Relaxed structures from a DFT study of F on O's site in amorphous In-Ga-Zn oxide (In:Ga:Zn = 2:1:2)

They can include metastable forms and reference structures, such as a clean host or a free molecule. Learned potentials proposed many of the starting structures, and made any amorphous part.

A periodic cell (Ga14In28O91Zn28), relaxed in r2SCAN:
161
Lattice="12.7405 0 0 0 12.7405 0 0 0 12.7405" pbc="T T T"
O 6.039 7.303 0.105
Ga 3.274 1.465 0.185
O 2.351 12.58 0.265
Ga 8.153 11.921 0.42
O 1.352 9.522 0.485
O 3.154 3.362 0.579
O 12.059 12.099 0.69
In 1.564 4.799 0.806
Zn 4.206 7.761 0.844
In 11.083 5.336 0.888
O 12.593 3.509 1.054
O 0.245 6.492 1.078
O 9.818 7.181 1.122
Ga 8.29 2.524 1.209
O 10.085 1.865 1.334
In 4.921 4.471 1.315
O 3.361 6.046 1.266
In 7.765 6.505 1.257
O 7.744 0.656 1.443
O 8.988 4.493 1.526
O 9.453 11.061 1.484
O 6.392 2.838 1.938
In 0.315 10.749 1.916
In 5.737 0.759 1.996
O 7.598 8.562 2.015
In 9.636 9.031 2.167
O 3.612 1.307 2.257
O 11.779 9.109 2.4
O 6.481 5.508 2.501
In 10.242 0.224 2.596
Zn 0.092 7.413 2.753
O 4.434 8.163 2.801
O 1.724 4.434 3.062
O 11.261 4.821 3.118
O 5.091 11.84 3.091
Zn 3.178 12.348 3.139
In 12.637 3.237 3.156
Ga 9.488 4.374 3.311
O 1.95 10.868 3.277
O 4.479 4.212 3.411
In 3.203 6.103 3.412
Zn 2.924 9.2 3.399
Ga 6.545 3.909 3.519
In 6.208 8.996 3.452
O 11.734 11.675 3.46
In 2.997 2.764 3.652
O 1.796 7.627 3.746
O 8.312 3.047 3.785
O 11.267 1.835 4.026
O 8.872 0.01 4.143
O 1.198 1.812 4.201
O 9.54 9.193 4.305
Zn 12.575 0.354 4.433
Zn 11.479 9.728 4.351
O 12.032 7.264 4.492
O 9.302 5.657 4.698
Zn 8.743 10.957 4.68
O 6.796 10.479 4.814
O 6.045 1.323 4.99
O 6.721 7.743 5.088
O 6.495 4.209 5.348
Ga 11.086 5.968 5.291
In 5.348 12.065 5.254
O 3.241 12.616 5.256
In 8.134 1.441 5.436
O 3.492 9.412 5.359
O 3.746 6.251 5.479
Zn 0.767 7.843 5.559
O 0.205 9.753 5.627
In 2.048 10.929 5.708
Zn 11.194 2.648 5.794
O 3.223 2.901 5.82
In 8.708 7.789 5.85
Zn 8.396 4.477 6.071
O 11.911 4.532 6.064
In 5.875 6.083 6.127
O 0.527 12.419 6.115
O 10.154 11.098 6.285
Ga 3.447 7.911 6.404
In 1.784 1.4 6.462
In 5.266 2.65 6.502
O 9.399 2.856 6.47
Zn 6.266 9.374 6.511
Zn 2.997 4.748 6.59
O 10.496 7.154 6.662
O 7.81 6.076 7.046
O 7.705 12.512 6.965
O 12.533 2.224 7.141
O 5.349 10.965 7.117
In 12.016 10.97 7.134
O 1.817 7.621 7.183
O 5.104 7.784 7.301
O 8.074 9.289 7.304
O 4.843 4.608 7.405
Ga 8.736 11.044 7.43
O 7.096 2.308 7.544
O 4.779 0.932 7.848
Ga 12.678 4.149 7.754
O 1.727 4.577 7.945
O 2.133 10.729 7.915
Ga 6.561 0.632 8.194
Zn 8.767 2.787 8.423
O 1.971 1.152 8.541
In 11.211 7.547 8.532
O 12.232 9.34 8.546
In 4.153 10.743 8.72
O 12.269 5.823 8.842
Zn 1.608 8.916 8.756
Zn 8.179 6.106 8.932
O 12.124 12.071 8.933
In 11.778 1.377 9.092
Zn 1.466 12.166 9.131
O 9.696 1.285 9.248
Ga 5.018 4.699 9.207
Ga 5.163 7.88 9.194
O 9.104 11.027 9.224
O 3.589 8.797 9.31
Zn 3.705 1.518 9.404
O 12.293 3.365 9.453
O 8.719 4.345 9.543
O 6.133 6.248 9.525
O 9.354 7.596 9.517
In 1.647 5.96 9.589
Zn 8.211 9.307 9.642
O 5.128 2.992 9.861
O 6.261 9.166 9.905
O 6.988 0.256 9.956
O 3.604 5.476 10.094
Ga 8.834 12.64 10.106
Zn 12.139 10.433 10.191
O 1.152 7.818 10.359
O 4.01 11.804 10.474
Zn 11.835 4.921 10.634
Zn 1.023 2.788 10.745
O 1.132 11.207 10.794
O 2.79 2.067 11.098
O 12.419 1.426 11.277
Zn 5.622 12.436 11.329
Zn 3.533 3.946 11.357
Ga 8.868 4.21 11.373
O 1.17 4.706 11.363
Zn 6.103 2.619 11.536
Zn 6.309 6.025 11.461
O 11.447 6.576 11.66
In 9.71 7.696 11.671
O 8.389 9.244 11.717
O 11.325 9.431 11.657
O 9.363 12.321 11.813
O 10.62 4.013 11.928
O 8.267 5.926 11.867
In 2.789 10.678 12.026
O 7.937 2.806 12.11
O 5.425 4.438 12.078
In 6.334 9.294 12.1
Zn 0.6 12.693 12.098
In 0.222 8.044 12.221
Zn 10.695 11.05 12.534
O 5.13 1.179 12.59
O 4.269 9.373 12.559
O 6.531 11.314 12.632
Zn 11.361 2.281 12.688

A periodic cell (Ga14In28O91Zn28), relaxed in r2SCAN:
161
Lattice="12.7405 0 0 0 12.7405 0 0 0 12.7405" pbc="T T T"
O 6.071 7.255 0.155
Ga 3.244 1.383 0.264
O 2.36 12.452 0.339
O 1.359 9.499 0.415
Ga 8.151 11.862 0.402
O 3.209 3.296 0.692
O 12.061 12.094 0.675
In 1.662 4.795 0.836
In 11.144 5.335 0.811
Zn 4.241 7.752 0.87
O 12.725 3.457 0.979
O 0.301 6.476 1.021
O 9.866 7.157 1.103
Ga 8.284 2.514 1.174
O 10.088 1.859 1.334
In 4.965 4.469 1.343
O 3.408 6.042 1.315
In 7.801 6.458 1.275
O 7.753 0.634 1.388
O 8.935 4.433 1.515
O 9.458 11.009 1.472
In 0.374 10.739 1.857
In 5.758 0.748 1.974
O 6.424 2.818 1.972
O 7.651 8.494 2.078
In 9.68 8.982 2.177
O 3.629 1.254 2.288
O 11.83 9.096 2.384
In 10.265 0.162 2.513
O 6.503 5.499 2.547
Zn 0.14 7.384 2.721
O 4.487 8.167 2.817
O 11.283 4.79 2.951
In 12.668 3.233 3.105
O 1.75 4.44 3.087
O 5.151 11.844 3.108
Zn 3.22 12.296 3.133
Ga 9.534 4.334 3.27
O 1.971 10.838 3.268
O 4.508 4.185 3.441
In 3.246 6.088 3.45
Zn 2.969 9.182 3.402
O 11.768 11.676 3.421
In 6.259 8.971 3.5
Ga 6.56 3.908 3.566
In 3.021 2.748 3.654
O 1.831 7.621 3.738
O 8.332 3.06 3.847
O 11.261 1.896 4.035
O 8.907 12.707 4.079
O 1.206 1.82 4.184
O 9.587 9.171 4.318
Zn 11.517 9.743 4.3
Zn 12.544 0.397 4.391
O 12.09 7.197 4.459
O 9.378 5.605 4.676
Zn 8.783 10.931 4.691
O 6.847 10.467 4.846
O 6.109 1.324 5.108
O 6.695 7.756 5.194
Ga 11.101 5.994 5.339
In 5.39 12.061 5.254
O 3.264 12.611 5.253
In 8.217 1.399 5.37
O 6.499 4.214 5.397
O 3.494 9.429 5.361
O 3.768 6.25 5.507
Zn 0.773 7.856 5.543
O 0.185 9.762 5.611
In 2.01 10.947 5.629
Zn 11.197 2.677 5.82
O 3.249 2.872 5.835
In 8.71 7.826 5.9
Zn 8.413 4.451 6.02
O 11.919 4.545 6.094
O 0.487 12.457 6.062
In 5.895 6.082 6.261
O 10.104 11.121 6.317
In 1.787 1.392 6.449
Ga 3.439 7.916 6.387
O 9.368 2.805 6.504
In 5.301 2.646 6.582
Zn 3.023 4.725 6.591
O 10.539 7.235 6.644
Zn 6.22 9.332 6.589
O 7.899 6.07 7.027
O 7.747 12.636 7.042
O 5.393 10.985 7.098
In 12 11.017 7.103
O 12.535 2.258 7.181
O 1.809 7.681 7.19
O 4.827 4.581 7.423
O 5.015 7.804 7.41
O 8.045 9.312 7.365
Ga 8.691 11.089 7.472
Ga 12.736 4.16 7.77
O 2.049 10.862 7.81
O 7.01 2.491 7.887
O 4.793 0.878 7.971
O 1.786 4.591 7.99
Ga 6.605 0.724 8.299
O 1.965 1.153 8.523
Zn 8.825 2.826 8.471
In 11.274 7.6 8.518
O 12.254 9.404 8.526
In 4.044 11.081 8.576
Zn 1.607 9.027 8.728
O 12.291 5.842 8.793
Zn 8.316 6.024 8.918
O 12.054 12.102 8.923
In 11.78 1.423 9.139
Zn 1.358 12.21 9.115
Ga 5.032 4.77 9.222
O 9.706 1.298 9.309
Ga 4.737 7.893 9.309
O 9.004 11.003 9.268
O 3.484 9.227 9.416
Zn 3.619 1.422 9.537
O 12.356 3.414 9.512
O 9.421 7.58 9.495
O 9.287 4.397 9.584
O 6.525 5.726 9.58
In 1.704 6.008 9.575
Zn 8.123 9.191 9.581
O 3.87 6.236 9.652
O 7.01 0.294 10.048
O 4.752 3.109 9.982
O 6.235 8.675 10.02
Ga 8.848 12.632 10.141
Zn 12.109 10.459 10.185
Zn 11.326 4.914 10.314
O 1.14 7.844 10.309
O 3.996 11.966 10.448
O 1.111 11.23 10.766
Zn 0.984 2.871 10.864
O 2.639 1.902 11.24
O 12.414 1.417 11.284
O 1.746 4.708 11.321
Zn 3.522 3.81 11.447
Ga 8.869 4.212 11.417
Zn 6.348 6.091 11.419
Zn 5.628 12.434 11.363
Zn 6.015 2.671 11.56
O 11.45 6.509 11.582
O 11.332 9.404 11.638
In 9.725 7.695 11.653
O 8.391 9.238 11.679
O 9.392 12.302 11.838
O 8.319 5.922 11.902
In 2.804 10.619 11.908
O 10.624 3.972 11.976
O 7.877 2.819 12.064
O 5.364 4.502 12.084
In 6.343 9.225 12.096
Zn 0.651 12.71 12.105
In 0.228 8.013 12.173
O 4.273 9.331 12.529
Zn 10.712 11.017 12.528
O 5.117 1.183 12.606
O 6.523 11.261 12.626
Zn 11.375 2.257 12.7

A periodic cell (FGa14In28O90Zn28, charge +1), relaxed in r2SCAN:
161
Lattice="12.7405 0 0 0 12.7405 0 0 0 12.7405" pbc="T T T"
O 6.071 7.299 0.12
Ga 3.267 1.397 0.245
Ga 8.155 11.885 0.429
O 2.352 12.492 0.359
O 1.319 9.498 0.464
O 3.207 3.288 0.662
O 12.05 12.1 0.706
In 1.647 4.777 0.829
In 11.114 5.322 0.808
Zn 4.251 7.731 0.881
O 12.712 3.442 0.976
O 0.276 6.455 1.017
O 9.837 7.184 1.071
Ga 8.3 2.515 1.2
O 10.1 1.854 1.325
In 4.949 4.456 1.344
O 3.4 6.028 1.313
In 7.787 6.494 1.269
O 7.755 0.645 1.418
O 8.967 4.464 1.5
O 9.469 11.011 1.465
In 0.332 10.728 1.907
In 5.772 0.755 2.028
O 6.419 2.83 1.953
O 7.635 8.536 2.058
In 9.667 8.992 2.183
O 3.652 1.261 2.292
O 11.807 9.073 2.393
In 10.304 0.169 2.521
O 6.499 5.503 2.516
Zn 0.118 7.356 2.715
O 4.499 8.18 2.812
O 11.297 4.791 2.965
In 12.668 3.212 3.098
O 1.748 4.419 3.072
O 5.16 11.829 3.141
Zn 3.24 12.298 3.122
Ga 9.541 4.352 3.269
O 1.989 10.834 3.257
O 4.511 4.188 3.441
In 3.226 6.068 3.448
Zn 2.965 9.155 3.392
Ga 6.577 3.913 3.535
In 6.251 9.045 3.479
O 11.777 11.652 3.456
In 3.026 2.743 3.662
O 1.814 7.605 3.716
O 8.346 3.042 3.776
O 11.278 1.86 4.024
O 8.925 12.705 4.068
O 1.217 1.8 4.192
O 9.574 9.17 4.327
Zn 11.514 9.651 4.338
Zn 12.563 0.375 4.418
O 12.058 7.226 4.458
O 9.375 5.602 4.684
Zn 8.798 10.939 4.688
O 6.846 10.501 4.873
O 6.118 1.339 5.065
O 6.719 7.78 5.145
In 8.228 1.412 5.332
Ga 11.105 5.985 5.336
In 5.385 12.087 5.318
O 3.267 12.606 5.261
O 6.532 4.223 5.361
O 3.459 9.414 5.375
O 3.752 6.252 5.497
Zn 0.785 7.824 5.524
In 2.009 10.937 5.541
O 0.204 9.744 5.631
Zn 11.217 2.662 5.8
O 3.261 2.886 5.831
In 8.711 7.824 5.898
Zn 8.425 4.46 6.05
O 11.933 4.534 6.079
O 0.537 12.414 6.084
In 5.896 6.096 6.167
O 10.123 11.135 6.32
In 1.828 1.374 6.433
Ga 3.433 7.913 6.424
In 5.334 2.686 6.543
O 9.39 2.808 6.47
Zn 6.239 9.336 6.543
Zn 3.026 4.734 6.602
O 10.536 7.225 6.644
O 7.872 6.075 7.029
O 7.729 12.657 7.018
O 5.362 10.951 7.141
In 12.011 11.003 7.114
O 12.553 2.227 7.162
O 1.783 7.624 7.167
O 4.865 4.613 7.4
O 5.056 7.765 7.358
O 8.052 9.332 7.364
Ga 8.693 11.123 7.453
Ga 12.737 4.128 7.754
F 2.034 10.823 7.819
O 4.842 1.003 7.904
O 7.06 2.553 7.864
O 1.785 4.547 7.995
Ga 6.63 0.797 8.284
Zn 8.874 2.834 8.45
O 2.007 1.111 8.502
In 11.259 7.583 8.518
O 12.303 9.371 8.535
O 12.271 5.817 8.787
Zn 1.551 8.854 8.77
Zn 8.251 6.068 8.923
O 12.157 12.076 8.928
In 4.58 10.653 8.954
In 11.806 1.387 9.114
Ga 5.033 4.809 9.195
O 3.429 8.977 9.223
O 9.031 11.041 9.244
O 9.728 1.3 9.301
Ga 4.825 7.707 9.259
Zn 1.496 12.238 9.257
Zn 3.677 1.509 9.426
O 12.35 3.387 9.498
O 6.327 6.146 9.529
O 9.397 7.601 9.471
Zn 8.109 9.246 9.528
O 9.182 4.429 9.576
In 1.658 5.939 9.604
O 3.789 6.152 9.658
O 6.03 9.105 9.841
O 6.994 0.288 10.026
O 4.839 3.155 9.966
Ga 8.844 12.65 10.14
Zn 12.13 10.454 10.188
Zn 11.335 4.901 10.315
O 1.099 7.767 10.37
O 4.042 11.804 10.542
Zn 1.01 2.824 10.84
O 1.143 11.194 10.8
O 2.717 1.887 11.17
O 12.438 1.396 11.276
O 1.728 4.65 11.331
Zn 3.537 3.813 11.418
Ga 8.869 4.195 11.421
Zn 5.644 12.47 11.409
Zn 6.343 6.049 11.454
Zn 6.035 2.668 11.58
O 11.41 6.503 11.583
In 9.695 7.696 11.626
O 8.297 9.179 11.554
O 11.307 9.415 11.631
O 9.376 12.302 11.837
O 10.626 3.957 11.946
O 8.286 5.905 11.874
In 2.778 10.632 12.04
O 7.89 2.804 12.082
O 5.369 4.502 12.082
In 6.294 9.27 12.062
Zn 0.634 12.701 12.143
In 0.185 8.009 12.209
O 4.242 9.3 12.522
Zn 10.713 11.034 12.527
O 5.137 1.196 12.623
Zn 11.383 2.249 12.685
O 6.53 11.271 12.658

A periodic cell (FGa14In28O90Zn28, charge +1), relaxed in HSE06:
161
Lattice="12.7405 0 0 0 12.7405 0 0 0 12.7405" pbc="T T T"
O 6.086 7.321 0.116
Ga 3.262 1.41 0.238
O 2.369 12.494 0.343
Ga 8.14 11.877 0.442
O 1.307 9.491 0.453
O 3.225 3.305 0.649
O 12.066 12.067 0.696
In 1.647 4.765 0.836
In 11.087 5.387 0.793
Zn 4.265 7.733 0.884
O 0.091 3.313 0.969
O 0.268 6.443 1
O 9.832 7.197 1.062
Ga 8.286 2.509 1.197
O 10.083 1.835 1.335
O 3.394 6.03 1.329
In 7.784 6.49 1.266
O 7.73 0.642 1.414
In 4.938 4.466 1.35
O 8.925 4.458 1.501
O 9.453 11.001 1.483
In 0.332 10.713 1.897
In 5.749 0.784 2.012
O 6.412 2.832 1.957
O 7.668 8.492 2.101
In 9.677 8.983 2.206
O 3.626 1.291 2.283
O 11.803 9.083 2.431
In 10.276 0.171 2.537
O 6.488 5.507 2.503
Zn 0.117 7.357 2.713
O 11.297 4.727 2.849
O 4.514 8.216 2.801
In 12.684 3.182 3.064
O 1.745 4.415 3.074
O 5.149 11.904 3.148
Zn 3.225 12.323 3.119
Ga 9.559 4.314 3.244
O 1.979 10.844 3.244
O 4.501 4.192 3.434
Zn 2.972 9.163 3.396
O 11.771 11.684 3.436
Ga 6.579 3.926 3.526
In 3.2 6.054 3.451
In 6.274 8.981 3.491
In 3.024 2.754 3.672
O 1.826 7.613 3.692
O 8.336 3.043 3.786
O 11.289 1.885 4.033
O 8.927 12.708 4.09
O 1.226 1.809 4.202
O 9.568 9.189 4.338
Zn 11.481 9.792 4.337
Zn 12.556 0.395 4.426
O 12.102 7.112 4.454
O 9.424 5.543 4.67
Zn 8.741 10.94 4.693
O 6.8 10.487 4.846
O 6.126 1.328 5.117
O 6.748 7.764 5.158
In 8.221 1.412 5.341
In 5.361 12.093 5.307
O 3.252 12.595 5.264
O 6.521 4.229 5.351
Ga 11.104 5.97 5.379
O 3.438 9.419 5.375
O 3.758 6.25 5.485
Zn 0.77 7.845 5.494
In 1.994 10.936 5.525
O 0.186 9.759 5.618
Zn 11.219 2.663 5.826
O 3.266 2.878 5.836
In 8.718 7.846 5.926
Zn 8.423 4.449 6.018
O 11.908 4.524 6.141
O 0.534 12.412 6.076
In 5.906 6.093 6.17
O 10.146 11.128 6.326
In 1.83 1.365 6.429
Ga 3.43 7.91 6.409
O 9.379 2.79 6.474
Zn 6.236 9.356 6.541
In 5.341 2.689 6.557
Zn 3.033 4.726 6.609
O 10.537 7.243 6.64
O 7.888 6.068 7.019
O 7.757 12.665 7.034
O 1.779 7.628 7.133
O 5.354 10.971 7.136
In 12.026 11.005 7.128
O 12.56 2.216 7.189
O 5.061 7.761 7.332
O 8.056 9.358 7.348
O 4.876 4.616 7.399
Ga 8.725 11.14 7.462
Ga 0.006 4.117 7.782
F 1.99 10.813 7.8
O 4.857 1.027 7.912
O 7.062 2.561 7.882
O 1.784 4.567 8.005
Ga 6.639 0.802 8.282
O 2.032 1.094 8.48
Zn 8.88 2.823 8.462
In 11.258 7.575 8.516
O 12.29 9.359 8.534
Zn 1.55 8.829 8.744
O 12.275 5.827 8.807
Zn 8.256 6.049 8.92
In 4.587 10.645 8.945
O 12.166 12.081 8.926
In 11.806 1.385 9.135
Ga 5.035 4.82 9.191
Ga 4.821 7.708 9.23
O 3.437 8.976 9.158
O 9.036 11.045 9.249
Zn 1.499 12.231 9.242
O 9.738 1.291 9.318
Zn 3.671 1.55 9.412
O 12.346 3.386 9.514
O 6.33 6.143 9.531
O 9.402 7.596 9.46
Zn 8.114 9.251 9.52
O 9.198 4.422 9.605
In 1.662 5.934 9.621
O 3.792 6.16 9.646
O 6.021 9.101 9.819
O 6.997 0.283 10.021
O 4.83 3.183 9.977
Zn 12.154 10.441 10.188
Ga 8.839 12.647 10.15
Zn 11.321 4.903 10.316
O 1.12 7.762 10.372
O 4.06 11.764 10.542
O 1.156 11.195 10.797
Zn 0.996 2.831 10.884
O 2.712 1.9 11.171
O 12.429 1.389 11.277
O 1.728 4.663 11.341
Zn 3.537 3.825 11.425
Zn 5.645 12.465 11.41
Ga 8.885 4.201 11.451
Zn 6.353 6.053 11.459
O 8.273 9.157 11.537
Zn 6.034 2.685 11.597
O 11.396 6.527 11.577
In 9.689 7.711 11.614
O 11.308 9.415 11.633
O 9.353 12.28 11.846
O 8.296 5.909 11.884
O 10.645 3.981 11.991
In 6.271 9.272 12.026
In 2.777 10.635 12.043
O 7.896 2.81 12.084
O 5.379 4.515 12.098
Zn 0.637 12.695 12.142
In 0.188 8.008 12.192
O 4.226 9.287 12.487
Zn 10.698 11.03 12.541
O 5.131 1.199 12.617
O 6.53 11.25 12.649
Zn 11.401 2.259 12.72

A periodic cell (Ga14In28O91Zn28), relaxed in HSE06:
161
Lattice="12.7405 0 0 0 12.7405 0 0 0 12.7405" pbc="T T T"
O 6.089 7.284 0.147
Ga 3.244 1.396 0.25
O 2.37 12.466 0.324
O 1.34 9.494 0.414
Ga 8.134 11.855 0.413
O 3.218 3.308 0.675
O 12.072 12.056 0.668
In 1.665 4.79 0.839
In 11.138 5.374 0.801
Zn 4.264 7.757 0.881
O 0.053 3.391 0.975
O 0.3 6.47 1.008
O 9.859 7.164 1.099
Ga 8.275 2.504 1.179
O 10.074 1.83 1.34
O 3.408 6.042 1.33
In 7.798 6.46 1.276
O 7.728 0.626 1.39
In 4.952 4.47 1.351
O 8.905 4.418 1.517
O 9.44 10.996 1.484
In 0.367 10.723 1.861
In 5.737 0.77 1.967
O 6.416 2.814 1.977
O 7.678 8.454 2.128
In 9.683 8.971 2.202
O 3.609 1.28 2.28
O 11.82 9.101 2.416
In 10.24 0.154 2.524
O 6.494 5.495 2.525
Zn 0.136 7.383 2.72
O 4.502 8.2 2.815
O 11.284 4.75 2.871
In 12.681 3.218 3.081
O 1.75 4.436 3.083
O 5.142 11.903 3.119
Zn 3.207 12.319 3.137
Ga 9.549 4.309 3.253
O 1.962 10.848 3.255
O 4.499 4.187 3.435
In 3.224 6.076 3.45
Zn 2.971 9.191 3.409
O 11.759 11.704 3.409
In 6.275 8.933 3.513
Ga 6.565 3.917 3.553
In 3.019 2.756 3.663
O 1.84 7.624 3.715
O 8.326 3.062 3.851
O 11.278 1.923 4.043
O 8.913 12.711 4.1
O 1.215 1.831 4.19
O 9.582 9.188 4.332
Zn 11.494 9.823 4.309
Zn 12.542 0.413 4.399
O 12.122 7.117 4.46
O 9.417 5.561 4.667
Zn 8.742 10.933 4.702
O 6.808 10.463 4.832
O 6.118 1.318 5.144
O 6.723 7.747 5.199
In 5.369 12.075 5.253
O 3.251 12.603 5.255
In 8.213 1.402 5.374
O 6.493 4.223 5.382
Ga 11.098 5.987 5.372
O 3.473 9.428 5.366
O 3.772 6.245 5.492
Zn 0.768 7.874 5.515
O 0.177 9.778 5.607
In 2.009 10.947 5.638
Zn 11.202 2.684 5.838
O 3.253 2.868 5.839
In 8.711 7.845 5.927
Zn 8.412 4.441 5.996
O 11.898 4.546 6.145
O 0.491 12.455 6.061
In 5.907 6.081 6.248
O 10.119 11.122 6.329
In 1.789 1.389 6.445
Ga 3.439 7.906 6.375
O 9.363 2.791 6.502
In 5.311 2.654 6.588
Zn 3.032 4.718 6.602
O 10.538 7.256 6.641
Zn 6.217 9.356 6.589
O 7.909 6.064 7.018
O 5.368 11.006 7.094
In 12.01 11.021 7.112
O 7.761 12.644 7.054
O 12.543 2.253 7.2
O 1.806 7.676 7.156
O 4.845 4.588 7.416
O 5.026 7.792 7.378
O 8.046 9.338 7.35
Ga 8.71 11.107 7.482
Ga 0.001 4.154 7.792
O 2.057 10.853 7.809
O 7.023 2.509 7.892
O 4.814 0.936 7.96
O 1.781 4.614 7.998
Ga 6.612 0.743 8.293
O 1.981 1.143 8.503
Zn 8.841 2.812 8.477
In 11.271 7.594 8.517
O 12.245 9.393 8.518
In 4.045 11.012 8.589
Zn 1.602 8.995 8.701
O 12.282 5.846 8.811
Zn 8.307 6.011 8.919
O 12.074 12.106 8.918
Zn 1.377 12.202 9.108
In 11.789 1.418 9.151
Ga 5.041 4.785 9.212
O 9.723 1.29 9.323
Ga 4.759 7.857 9.28
O 3.482 9.161 9.35
O 9.002 11.013 9.273
Zn 3.624 1.465 9.501
O 12.353 3.409 9.523
O 9.426 7.576 9.489
O 9.273 4.393 9.612
O 6.491 5.81 9.57
In 1.703 6 9.595
O 3.861 6.224 9.642
Zn 8.127 9.197 9.58
O 7.01 0.303 10.04
O 4.766 3.142 9.987
O 6.213 8.73 9.978
Zn 12.139 10.441 10.182
Ga 8.842 12.636 10.151
Zn 11.315 4.914 10.318
O 1.13 7.829 10.31
O 4.008 11.904 10.441
O 1.127 11.225 10.767
Zn 0.982 2.871 10.889
O 2.655 1.914 11.225
O 12.415 1.414 11.288
O 1.747 4.713 11.329
Zn 3.528 3.821 11.444
Ga 8.882 4.209 11.449
Zn 6.358 6.074 11.438
Zn 5.625 12.428 11.352
Zn 6.018 2.677 11.574
O 11.434 6.523 11.588
In 9.716 7.699 11.647
O 11.331 9.402 11.635
O 8.367 9.209 11.664
O 9.368 12.283 11.846
O 8.322 5.917 11.913
In 2.796 10.631 11.937
O 10.638 3.986 12.008
In 6.314 9.231 12.047
O 7.884 2.817 12.073
O 5.375 4.505 12.103
Zn 0.645 12.697 12.106
In 0.223 8.015 12.163
O 4.254 9.323 12.504
Zn 10.695 11.008 12.539
O 5.115 1.18 12.6
O 6.523 11.244 12.609
Zn 11.389 2.264 12.727
